Relaxed structures: P-6m2 TaN(10-10) on Ccce AuSn4(010)

5 cells of TaN(10-10) on 1 of AuSn4(010), with [1-21-6] along [001]; the film is strained by +1.2% and −0.4% in the plane and +0.1% along its normal. The learned potential PET-MAD placed the film on the substrate, for up to three pairs of terminations. DFT then relaxed up to 6 Å on each side of the interface, with the rest of the substrate held and the rest of the film rigid, and the same atoms of each slab alone.

The interface (4 Au, 25 N, 16 Sn and 25 Ta atoms), relaxed in r2SCAN+rVV10:
70
Lattice="6.5157 0 0 0 6.5326 0 0 0 35.84" pbc="T T F"
Au 6.513 6.525 6.583
Sn 4.656 1.823 6.968
Sn 1.807 1.851 7.024
Sn 1.854 4.697 6.964
Sn 4.698 4.671 7.028
Sn 1.076 1.083 9.829
Sn 5.443 5.458 9.83
Sn 4.334 2.194 9.86
Sn 2.18 4.349 9.861
Au 3.258 0 11.383
Au 0 3.266 11.383
Sn 2.295 2.285 12.882
Sn 5.452 1.226 13.034
Sn 4.506 4.535 13.114
Sn 1.223 5.488 13.08
Au 1.177 1.184 15.175
Sn 5.439 2.458 16.182
Sn 2.392 3.474 16.216
Sn 6.39 5.523 16.233
Sn 3.41 6.485 16.231
N 3.151 0.519 18.436
N 5.762 1.866 18.445
N 1.871 3.155 18.445
N 0.523 5.762 18.454
N 4.457 4.451 18.555
Ta 1.194 1.191 19.124
Ta 3.811 2.512 19.158
Ta 6.398 3.809 19.164
Ta 2.513 5.106 19.157
Ta 5.102 6.408 19.157
N 6.413 0.543 20.843
N 2.499 1.841 20.839
N 5.113 3.147 20.867
N 1.199 4.458 20.85
N 3.799 5.77 20.864
Ta 4.456 1.192 21.699
Ta 0.55 2.496 21.693
Ta 3.153 3.803 21.702
Ta 5.759 5.113 21.702
Ta 1.848 6.42 21.692
N 3.153 0.538 23.39
N 5.76 1.845 23.39
N 1.85 3.151 23.39
N 4.457 4.458 23.39
N 0.547 5.764 23.39
Ta 1.198 1.193 24.236
Ta 3.804 2.499 24.236
Ta 6.41 3.806 24.236
Ta 2.501 5.112 24.236
Ta 5.107 6.419 24.236
N 6.41 0.54 25.918
N 2.5 1.847 25.918
N 5.106 3.153 25.918
N 1.197 4.46 25.918
N 3.803 5.766 25.918
Ta 4.459 1.193 26.768
Ta 0.55 2.5 26.768
Ta 3.156 3.806 26.768
Ta 5.762 5.113 26.768
Ta 1.853 6.419 26.768
N 3.156 0.536 28.453
N 5.763 1.843 28.453
N 1.853 3.149 28.453
N 4.459 4.456 28.453
N 0.55 5.762 28.453
Ta 1.201 1.19 29.276
Ta 3.808 2.496 29.276
Ta 6.414 3.803 29.276
Ta 2.505 5.109 29.276
Ta 5.111 6.416 29.276

The strained slab of P-6m2 TaN(10-10) alone (25 N and 25 Ta atoms), relaxed in r2SCAN+rVV10:
50
Lattice="6.5157 0 0 0 6.5326 0 0 0 24" pbc="T T F"
N 3.153 0.55 6.624
N 5.76 1.857 6.625
N 1.85 3.163 6.624
N 4.456 4.47 6.624
N 0.547 5.776 6.625
Ta 1.199 1.204 7.217
Ta 3.805 2.51 7.217
Ta 6.411 3.817 7.217
Ta 2.502 5.123 7.217
Ta 5.108 6.43 7.217
N 6.41 0.55 8.98
N 2.501 1.857 8.98
N 5.107 3.163 8.98
N 1.198 4.47 8.98
N 3.804 5.776 8.98
Ta 4.456 1.203 9.811
Ta 0.546 2.51 9.811
Ta 3.153 3.817 9.811
Ta 5.759 5.123 9.811
Ta 1.849 6.429 9.811
N 3.153 0.55 11.508
N 5.759 1.857 11.508
N 1.85 3.163 11.508
N 4.456 4.47 11.508
N 0.546 5.776 11.508
Ta 1.197 1.205 12.355
Ta 3.803 2.511 12.355
Ta 6.41 3.818 12.355
Ta 2.5 5.124 12.355
Ta 5.106 6.431 12.355
N 6.409 0.552 14.037
N 2.5 1.859 14.037
N 5.106 3.165 14.037
N 1.196 4.472 14.037
N 3.803 5.778 14.037
Ta 4.459 1.205 14.887
Ta 0.549 2.512 14.887
Ta 3.155 3.818 14.887
Ta 5.762 5.125 14.887
Ta 1.852 6.431 14.887
N 3.156 0.548 16.571
N 5.762 1.855 16.571
N 1.853 3.161 16.571
N 4.459 4.468 16.571
N 0.549 5.774 16.571
Ta 1.201 1.202 17.394
Ta 3.807 2.508 17.394
Ta 6.413 3.814 17.394
Ta 2.504 5.121 17.394
Ta 5.11 6.428 17.394
